Relaxed surfaces of ScTiO (P4/nmm)

Miller indices refer to the conventional cell with roughly a = 3.2 Å, c = 8.0 Å. A slab's termination, or an adsorbate's site, needn't be the most stable one. Unless it was free, the lattice is the bulk crystal's, which may come from another functional.

A (001) slab (8 O, 8 Sc and 8 Ti atoms), relaxed in r2SCAN:
24
Lattice="4.4682 0 0 0 4.5575 0 0 0 28.6115" pbc="T T F"
O 1.117 0 7.457
O 3.351 2.279 7.457
Sc 3.351 0 7.704
Sc 1.117 2.279 7.704
Ti 1.117 0 9.649
Ti 3.351 2.279 9.649
Ti 3.351 0 11.108
Ti 1.117 2.279 11.108
Sc 1.117 0 13.117
Sc 3.351 2.279 13.117
O 3.351 0 13.299
O 1.117 2.279 13.299
O 1.117 0 15.312
O 3.351 2.279 15.312
Sc 3.351 0 15.495
Sc 1.117 2.279 15.495
Ti 1.117 0 17.504
Ti 3.351 2.279 17.504
Ti 3.351 0 18.963
Ti 1.117 2.279 18.963
Sc 1.117 0 20.907
Sc 3.351 2.279 20.907
O 3.351 0 21.154
O 1.117 2.279 21.154

A (001) slab with Sc4O4 beyond the crystal's formula (8 O, 8 Sc and 4 Ti atoms), relaxed in r2SCAN:
20
Lattice="4.4682 0 0 0 4.5575 0 0 0 25.1383" pbc="T T F"
Sc 1.117 0 7.575
O 3.351 0 7.579
O 1.117 2.279 7.579
Sc 3.351 2.279 7.575
O 1.117 0 9.631
O 3.351 2.279 9.631
Sc 3.351 0 9.857
Sc 1.117 2.279 9.857
Ti 1.117 0 11.822
Ti 3.351 2.279 11.822
Ti 3.351 0 13.316
Ti 1.117 2.279 13.316
Sc 1.117 0 15.281
Sc 3.351 2.279 15.281
O 3.351 0 15.508
O 1.117 2.279 15.508
O 1.117 0 17.56
Sc 3.351 0 17.563
Sc 1.117 2.279 17.563
O 3.351 2.279 17.56

A (001) slab with Sc2Ti2 beyond the crystal's formula (14 O, 16 Sc and 16 Ti atoms), relaxed in r2SCAN:
46
Lattice="4.4682 0 0 0 9.115 0 0 0 28.6115" pbc="T T F"
O 1.117 0.047 7.442
O 1.117 4.515 7.434
O 3.351 2.283 7.458
Sc 3.351 0.113 7.645
Sc 3.351 4.454 7.645
Sc 1.117 6.838 7.57
Sc 1.117 2.285 7.725
Ti 1.117 4.63 9.599
Ti 3.351 6.834 9.597
Ti 1.117 9.068 9.603
Ti 3.351 2.277 9.682
Ti 1.117 2.287 11.102
Ti 3.351 4.584 11.107
Ti 1.117 6.849 11.15
Ti 3.351 9.089 11.113
Sc 1.117 0.008 13.128
Sc 3.351 2.279 13.109
Sc 1.117 4.562 13.117
Sc 3.351 6.845 13.14
O 3.351 0.008 13.317
O 1.117 2.283 13.297
O 3.351 4.56 13.301
O 1.117 6.843 13.326
O 1.117 0.006 15.333
O 3.351 2.281 15.313
O 1.117 4.562 15.303
O 3.351 6.844 15.329
Sc 3.351 0.011 15.521
Sc 1.117 2.281 15.502
Sc 3.351 4.56 15.489
Sc 1.117 6.842 15.512
Ti 1.117 0.001 17.528
Ti 3.351 2.318 17.516
Ti 1.117 4.554 17.479
Ti 3.351 6.821 17.523
Ti 3.351 0.013 18.947
Ti 1.117 2.334 19.027
Ti 3.351 4.572 19.032
Ti 1.117 6.772 19.031
Sc 1.117 0.003 20.904
Sc 3.351 2.177 20.985
Sc 3.351 6.951 20.983
Sc 1.117 4.569 21.061
O 3.351 0.007 21.171
O 1.117 2.242 21.186
O 1.117 6.889 21.198

A (001) slab with Sc4Ti4 beyond the crystal's formula (12 O, 16 Sc and 16 Ti atoms), relaxed in r2SCAN:
44
Lattice="4.4682 0 0 0 9.115 0 0 0 28.6115" pbc="T T F"
O 1.117 0.039 7.456
O 3.351 2.243 7.456
Sc 3.351 4.417 7.499
Sc 1.117 6.98 7.498
Sc 3.351 0.109 7.692
Sc 1.117 2.173 7.692
Ti 1.117 4.723 9.435
Ti 3.351 6.676 9.435
Ti 1.117 0.006 9.665
Ti 3.351 2.277 9.665
Ti 1.117 2.388 11.093
Ti 3.351 4.567 11.117
Ti 1.117 6.831 11.117
Ti 3.351 9.01 11.093
Sc 1.117 0.011 13.089
Sc 3.351 2.273 13.089
Sc 1.117 4.566 13.136
Sc 3.351 6.832 13.136
O 3.351 0.006 13.3
O 1.117 2.277 13.3
O 3.351 4.557 13.302
O 1.117 6.841 13.302
O 1.117 0.006 15.312
O 3.351 2.277 15.312
O 1.117 4.557 15.31
O 3.351 6.841 15.31
Sc 3.351 0.011 15.523
Sc 1.117 2.273 15.523
Sc 3.351 4.566 15.476
Sc 1.117 6.832 15.476
Ti 3.351 2.388 17.519
Ti 1.117 4.567 17.494
Ti 3.351 6.831 17.494
Ti 1.117 9.01 17.518
Ti 3.351 0.006 18.946
Ti 1.117 2.277 18.946
Ti 3.351 4.723 19.176
Ti 1.117 6.676 19.176
Sc 1.117 0.109 20.919
Sc 3.351 2.173 20.919
Sc 1.117 4.417 21.113
Sc 3.351 6.98 21.113
O 3.351 0.039 21.156
O 1.117 2.243 21.156

A (001) slab with Sc6Ti6 beyond the crystal's formula (10 O, 16 Sc and 16 Ti atoms, net moment 0.6 μB), relaxed in r2SCAN:
42
Lattice="4.4682 0 0 0 9.115 0 0 0 28.6115" pbc="T T F"
Sc 1.117 6.821 7.384
O 3.351 2.284 7.553
Sc 3.351 4.424 7.59
Sc 3.351 0.162 7.711
Sc 1.117 2.288 7.847
Ti 3.351 6.848 9.384
Ti 1.117 4.704 9.512
Ti 1.117 8.84 9.496
Ti 3.351 2.455 9.804
Ti 1.117 2.168 11.007
Ti 3.351 4.768 11.136
Ti 3.351 9.075 11.075
Ti 1.117 6.802 11.186
Sc 3.351 2.278 13.022
Sc 1.117 0.002 13.137
Sc 1.117 4.561 13.092
O 1.117 2.292 13.236
Sc 3.351 6.858 13.184
O 3.351 -0.001 13.306
O 3.351 4.561 13.296
O 1.117 6.863 13.366
O 3.351 2.271 15.253
O 1.117 4.577 15.27
O 1.117 0.024 15.351
O 3.351 6.838 15.365
Sc 3.351 0.026 15.549
Sc 1.117 2.297 15.451
Sc 3.351 4.547 15.461
Sc 1.117 6.838 15.547
Ti 1.117 4.459 17.449
Ti 3.351 2.428 17.469
Ti 3.351 6.817 17.569
Ti 1.117 9.111 17.559
Ti 3.351 0.178 18.942
Ti 1.117 6.603 19.082
Ti 1.117 2.408 19.173
Ti 3.351 4.516 19.258
Sc 3.351 6.977 20.933
Sc 1.117 9.112 20.877
Sc 3.351 2.151 21.116
Sc 1.117 4.556 21.241
O 3.351 9.103 21.162

A (001) slab with Sc4O2 beyond the crystal's formula (6 O, 8 Sc and 4 Ti atoms), relaxed in r2SCAN:
18
Lattice="4.4682 0 0 0 4.5575 0 0 0 25.1383" pbc="T T F"
O 3.351 0 7.395
O 1.117 2.279 7.419
Sc 3.351 2.279 7.388
Sc 1.117 0 7.548
O 1.117 0 9.59
Sc 3.351 0 9.748
Sc 1.117 2.279 9.755
Ti 1.117 0 11.739
Ti 3.351 2.279 11.816
Ti 3.351 0 13.306
Ti 1.117 2.279 13.383
Sc 1.117 0 15.368
Sc 3.351 2.279 15.374
O 1.117 2.279 15.532
Sc 1.117 2.279 17.574
O 1.117 0 17.704
Sc 3.351 0 17.734
O 3.351 2.279 17.727
